Relaxed crystal structures

InGaTeSe (P-6m2), relaxed in r2SCAN+rVV10:
{"group": "P-6m2", "cell": {"a": 4.046, "c": 16.867}, "sites": [["Ga", "2g", 0, 0, 0.0719], ["In", "2h", "1/3", "2/3", 0.4174], ["Te", "2i", "2/3", "1/3", 0.147], ["Se", "2g", 0, 0, 0.343]]}

Ga3AsTe2Se (Cm), relaxed in r2SCAN+rVV10:
{"group": "Cm", "cell": {"a": 13.361, "b": 4.065, "c": 7.073, "beta": 99.12}, "sites": [["Ga", "2a", 0, 0, 0], ["Ga", "2a", 0.2358, 0, 0.7912], ["Ga", "2a", 0.4863, 0, 0.527], ["As", "2a", 0.4242, 0, 0.8335], ["Te", "2a", 0.6836, 0, 0.5537], ["Te", "2a", 0.9103, 0, 0.3132], ["Se", "2a", 0.1775, 0, 0.0867]]}

Ga3AsTe2Se (Cm), relaxed in r2SCAN+rVV10:
{"group": "Cm", "cell": {"a": 13.389, "b": 4.011, "c": 7.105, "beta": 99.39}, "sites": [["Ga", "2a", 0, 0, 0], ["Ga", "2a", 0.244, 0, 0.7669], ["Ga", "2a", 0.5078, 0, 0.5318], ["As", "2a", 0.4314, 0, 0.8224], ["Se", "2a", 0.691, 0, 0.5605], ["Te", "2a", 0.9231, 0, 0.3261], ["Te", "2a", 0.1916, 0, 0.0941]]}
